Relaxed structures: R-3m CuGaO2(01-12) on P-3m1 TiS2(0001)

4 cells of CuGaO2(01-12) on 7 of TiS2(0001), with [2-1-10] along [1-100]; the film is strained by −0.1% and −0.2% in the plane and +0.3% along its normal. The learned potential PET-MAD placed the film on the substrate, for up to three pairs of terminations. DFT then relaxed up to 6 Å on each side of the interface, with the rest of the substrate held and the rest of the film rigid, and the same atoms of each slab alone.

The interface (36 Cu, 36 Ga, 72 O, 56 S and 28 Ti atoms), relaxed in r2SCAN+rVV10:
228
Lattice="0 5.9101 0 -11.9426 -2.955 0 0 0 56" pbc="T T F"
S -10.238 -1.976 6.561
S -8.532 0.979 6.561
S -5.12 0.979 6.561
S -1.708 0.979 6.561
S -6.826 3.934 6.561
S -3.414 3.934 6.561
S -0.002 3.934 6.561
Ti -10.242 -0.013 7.972
Ti -6.829 -0.013 7.972
Ti -3.417 -0.013 7.972
Ti -8.535 2.942 7.972
Ti -5.123 2.942 7.972
Ti -1.711 2.942 7.972
Ti -0.005 5.897 7.972
S -8.532 -0.99 9.377
S -5.12 -0.99 9.377
S -10.238 1.965 9.377
S -6.826 1.965 9.377
S -3.414 1.965 9.377
S -0.002 1.965 9.377
S -1.708 4.92 9.377
S -10.236 -1.97 12.287
S -8.53 0.985 12.287
S -5.118 0.985 12.287
S -1.706 0.985 12.287
S -6.824 3.94 12.287
S -3.412 3.94 12.287
S 0 3.94 12.287
Ti -10.236 0 13.693
Ti -6.824 0 13.693
Ti -3.412 0 13.693
Ti 0 0 13.693
Ti -8.53 2.955 13.693
Ti -5.118 2.955 13.693
Ti -1.706 2.955 13.693
S -8.53 -0.985 15.1
S -5.118 -0.985 15.1
S -10.236 1.97 15.1
S -6.824 1.97 15.1
S -3.412 1.97 15.1
S 0 1.97 15.1
S -1.706 4.925 15.1
S -10.236 -1.97 18.011
S -8.53 0.985 18.011
S -5.118 0.985 18.011
S -1.706 0.985 18.011
S -6.824 3.94 18.011
S -3.412 3.94 18.011
S 0 3.94 18.011
Ti -10.236 0 19.417
Ti -6.824 0 19.417
Ti -3.412 0 19.417
Ti 0 0 19.417
Ti -8.53 2.955 19.417
Ti -5.118 2.955 19.417
Ti -1.706 2.955 19.417
S -8.53 -0.985 20.824
S -5.118 -0.985 20.824
S -10.236 1.97 20.824
S -6.824 1.97 20.824
S -3.412 1.97 20.824
S 0 1.97 20.824
S -1.706 4.925 20.824
S -10.222 -1.968 23.724
S -11.94 0.989 23.716
S -8.54 0.97 23.725
S -5.114 0.992 23.711
S -1.711 0.975 23.705
S -6.834 3.941 23.717
S -3.414 3.93 23.704
Ti -11.934 -2.942 25.1
Ti -10.256 0.008 25.123
Ti -6.808 -0.002 25.095
Ti -3.426 -0.007 25.094
Ti -8.534 2.932 25.117
Ti -1.706 2.94 25.087
Ti -5.123 2.971 25.113
S -11.931 -0.992 26.484
S -5.107 -0.982 26.539
S -6.823 1.968 26.458
S -1.745 4.92 26.505
S -8.527 -0.986 26.584
S -10.254 1.974 26.572
S -3.394 1.968 26.567
O -6.776 0.528 28.932
O -0.806 0.541 28.923
O -6.777 3.488 28.916
O -0.801 3.471 28.929
Ga -7.885 -0.948 29.296
Cu -5.008 0.518 29.345
Cu -5.009 3.502 29.35
Ga -1.871 4.96 29.337
Cu -10.981 -2.426 29.354
Cu -10.978 0.536 29.353
Ga -7.825 2.01 29.397
Ga -1.89 2.006 29.365
O -3.208 3.491 29.748
O -9.179 0.544 29.75
O -3.21 0.522 29.75
O -9.182 3.473 29.752
O -7.586 -0.948 31.278
O -7.574 2.01 31.321
O -1.612 2.007 31.306
O -1.605 4.962 31.295
Ga -8.793 0.524 31.731
Ga -2.823 0.525 31.732
Ga -8.794 3.492 31.733
Ga -2.823 3.489 31.732
Cu -11.779 -0.948 31.785
Cu -5.811 -0.95 31.766
Cu -11.775 2.006 31.784
Cu -5.801 2.009 31.801
O -10.006 -0.947 32.259
O -4.038 -0.948 32.256
O -10.001 2.007 32.258
O -4.029 2.007 32.26
O -8.332 0.529 33.679
O -2.361 0.529 33.679
O -8.332 3.488 33.68
O -2.36 3.487 33.679
Ga -9.54 -0.948 34.191
Cu -6.554 0.53 34.19
Cu -0.583 0.53 34.19
Ga -9.54 2.007 34.191
Ga -3.569 2.007 34.191
Cu -6.554 3.485 34.19
Cu -0.583 3.485 34.19
Ga -3.569 4.962 34.191
O -10.751 -2.43 34.723
O -10.751 0.525 34.723
O -4.78 0.525 34.723
O -4.78 3.48 34.723
O -9.062 -0.941 36.123
O -9.062 2.014 36.123
O -3.091 2.014 36.123
O -3.091 4.969 36.123
Ga -10.273 -2.425 36.654
Cu -7.287 -0.948 36.653
Ga -10.273 0.53 36.654
Ga -4.301 0.53 36.654
Cu -7.287 2.007 36.653
Cu -1.315 2.007 36.653
Ga -4.301 3.485 36.654
Cu -1.315 4.963 36.653
O -11.484 -0.952 37.186
O -5.512 -0.952 37.186
O -11.484 2.003 37.186
O -5.512 2.003 37.186
O -9.795 -2.419 38.586
O -9.795 0.536 38.586
O -3.823 0.536 38.586
O -3.823 3.491 38.586
Ga -11.005 -0.948 39.117
Ga -5.034 -0.948 39.117
Cu -8.019 0.53 39.115
Cu -2.048 0.53 39.115
Ga -11.005 2.007 39.117
Ga -5.034 2.007 39.117
Cu -8.019 3.485 39.115
Cu -2.048 3.485 39.115
O -6.245 0.525 39.649
O -0.274 0.525 39.649
O -6.245 3.48 39.649
O -0.274 3.48 39.649
O -10.527 -0.941 41.049
O -4.556 -0.941 41.049
O -10.527 2.014 41.049
O -4.556 2.014 41.049
Ga -11.737 -2.425 41.58
Cu -8.752 -0.948 41.578
Ga -11.737 0.529 41.58
Ga -5.766 0.529 41.58
Cu -8.752 2.007 41.578
Cu -2.78 2.007 41.578
Ga -5.766 3.485 41.58
Cu -2.78 4.963 41.578
O -6.977 -0.952 42.111
O -6.977 2.003 42.111
O -1.006 2.003 42.111
O -1.006 4.958 42.111
O -11.26 -2.419 43.512
O -11.26 0.536 43.512
O -5.288 0.536 43.512
O -5.288 3.491 43.512
Ga -6.498 -0.948 44.042
Cu -9.484 0.53 44.041
Cu -3.513 0.53 44.041
Ga -6.498 2.007 44.042
Ga -0.527 2.007 44.042
Cu -9.484 3.485 44.041
Cu -3.513 3.485 44.041
Ga -0.527 4.962 44.042
O -7.71 0.525 44.574
O -1.738 0.525 44.574
O -7.71 3.48 44.574
O -1.738 3.48 44.574
O -6.023 -0.951 45.972
O -6.023 2.004 45.972
O -0.052 2.004 45.972
O -0.052 4.959 45.972
Cu -10.218 -0.954 46.447
Cu -4.247 -0.954 46.447
Cu -10.218 2.001 46.447
Cu -4.247 2.001 46.447
Ga -7.212 0.528 46.513
Ga -1.241 0.528 46.513
Ga -7.212 3.483 46.513
Ga -1.241 3.483 46.513
O -8.444 -0.951 46.952
O -8.444 2.005 46.952
O -2.473 2.005 46.952
O -2.473 4.96 46.952
O -6.826 0.525 48.498
O -0.855 0.525 48.498
O -6.826 3.48 48.498
O -0.855 3.48 48.498
Cu -10.969 -2.43 48.885
Ga -8.188 -0.948 48.869
Cu -10.969 0.525 48.885
Cu -4.997 0.525 48.885
Ga -8.188 2.007 48.869
Ga -2.217 2.007 48.869
Cu -4.997 3.48 48.885
Ga -2.217 4.962 48.869
O -9.201 0.529 49.459
O -3.23 0.529 49.459
O -9.201 3.484 49.459
O -3.23 3.484 49.459

The strained slab of R-3m CuGaO2(01-12) alone (36 Cu, 36 Ga and 72 O atoms), relaxed in r2SCAN+rVV10:
144
Lattice="0 5.9101 0 -11.9426 -2.955 0 0 0 34.56" pbc="T T F"
O -6.83 0.53 6.95
O -0.858 0.53 6.95
O -6.83 3.485 6.95
O -0.858 3.485 6.95
Cu -11.036 -2.425 7.514
Ga -7.847 -0.947 7.53
Cu -11.036 0.53 7.514
Cu -5.065 0.531 7.514
Ga -7.847 2.008 7.53
Ga -1.876 2.008 7.53
Cu -5.065 3.485 7.514
Ga -1.875 4.963 7.53
O -9.211 0.53 7.899
O -3.239 0.53 7.899
O -9.211 3.485 7.899
O -3.24 3.486 7.899
O -7.588 -0.947 9.443
O -7.588 2.008 9.442
O -1.616 2.008 9.443
O -1.617 4.963 9.443
Cu -11.787 -0.947 9.95
Cu -5.816 -0.947 9.95
Ga -8.819 0.531 9.889
Ga -2.848 0.53 9.889
Cu -11.787 2.007 9.95
Cu -5.816 2.007 9.949
Ga -8.819 3.485 9.889
Ga -2.848 3.486 9.889
O -10.01 -0.947 10.418
O -4.04 -0.947 10.418
O -10.011 2.007 10.418
O -4.039 2.008 10.418
O -8.331 0.531 11.826
O -2.359 0.531 11.826
O -8.331 3.486 11.827
O -2.359 3.486 11.827
Ga -9.538 -0.947 12.351
Cu -6.552 0.531 12.35
Cu -0.581 0.531 12.35
Ga -9.538 2.008 12.351
Ga -3.566 2.008 12.351
Cu -6.552 3.486 12.35
Cu -0.581 3.486 12.35
Ga -3.566 4.963 12.351
O -10.749 -2.429 12.883
O -10.749 0.526 12.883
O -4.777 0.526 12.883
O -4.777 3.481 12.883
O -9.06 -0.941 14.283
O -9.06 2.014 14.283
O -3.088 2.014 14.283
O -3.088 4.97 14.283
Ga -10.27 -2.425 14.814
Cu -7.284 -0.947 14.813
Ga -10.27 0.53 14.814
Ga -4.299 0.53 14.814
Cu -7.284 2.008 14.813
Cu -1.313 2.008 14.813
Ga -4.299 3.485 14.814
Cu -1.313 4.963 14.813
O -11.481 -0.951 15.346
O -5.51 -0.951 15.346
O -11.481 2.004 15.346
O -5.51 2.004 15.346
O -9.792 -2.418 16.746
O -9.792 0.537 16.746
O -3.821 0.537 16.746
O -3.821 3.492 16.746
Ga -11.002 -0.947 17.277
Ga -5.031 -0.947 17.277
Cu -8.017 0.531 17.276
Cu -2.045 0.531 17.276
Ga -11.002 2.008 17.277
Ga -5.031 2.008 17.277
Cu -8.017 3.486 17.276
Cu -2.045 3.486 17.276
O -6.242 0.526 17.809
O -0.271 0.526 17.809
O -6.242 3.481 17.809
O -0.271 3.481 17.809
O -10.525 -0.94 19.209
O -4.553 -0.941 19.209
O -10.525 2.014 19.209
O -4.553 2.015 19.209
Ga -11.735 -2.425 19.74
Cu -8.749 -0.947 19.738
Ga -11.735 0.53 19.74
Ga -5.763 0.53 19.74
Cu -8.749 2.008 19.738
Cu -2.778 2.008 19.738
Ga -5.763 3.485 19.74
Cu -2.778 4.963 19.738
O -6.975 -0.951 20.271
O -6.975 2.004 20.271
O -1.003 2.004 20.271
O -1.003 4.959 20.271
O -11.257 -2.418 21.672
O -11.257 0.537 21.672
O -5.286 0.537 21.672
O -5.286 3.492 21.672
Ga -6.496 -0.947 22.203
Cu -9.482 0.531 22.201
Cu -3.51 0.531 22.201
Ga -6.496 2.008 22.203
Ga -0.525 2.008 22.203
Cu -9.482 3.486 22.201
Cu -3.51 3.486 22.201
Ga -0.525 4.963 22.203
O -7.707 0.526 22.734
O -1.736 0.526 22.734
O -7.707 3.481 22.734
O -1.736 3.481 22.734
O -6.021 -0.95 24.132
O -6.021 2.005 24.132
O -0.049 2.005 24.132
O -0.049 4.96 24.132
Cu -10.216 -0.953 24.608
Cu -4.244 -0.953 24.608
Cu -10.216 2.002 24.608
Cu -4.244 2.002 24.608
Ga -7.21 0.528 24.673
Ga -1.238 0.528 24.673
Ga -7.21 3.484 24.673
Ga -1.238 3.483 24.673
O -8.441 -0.95 25.112
O -8.441 2.005 25.112
O -2.47 2.005 25.112
O -2.47 4.96 25.112
O -6.823 0.526 26.658
O -0.852 0.526 26.658
O -6.823 3.481 26.658
O -0.852 3.481 26.658
Cu -10.966 -2.429 27.045
Ga -8.185 -0.948 27.029
Cu -10.966 0.526 27.045
Cu -4.995 0.526 27.045
Ga -8.185 2.007 27.029
Ga -2.214 2.008 27.029
Cu -4.995 3.481 27.045
Ga -2.214 4.963 27.029
O -9.199 0.53 27.619
O -3.227 0.53 27.619
O -9.199 3.485 27.619
O -3.227 3.485 27.619
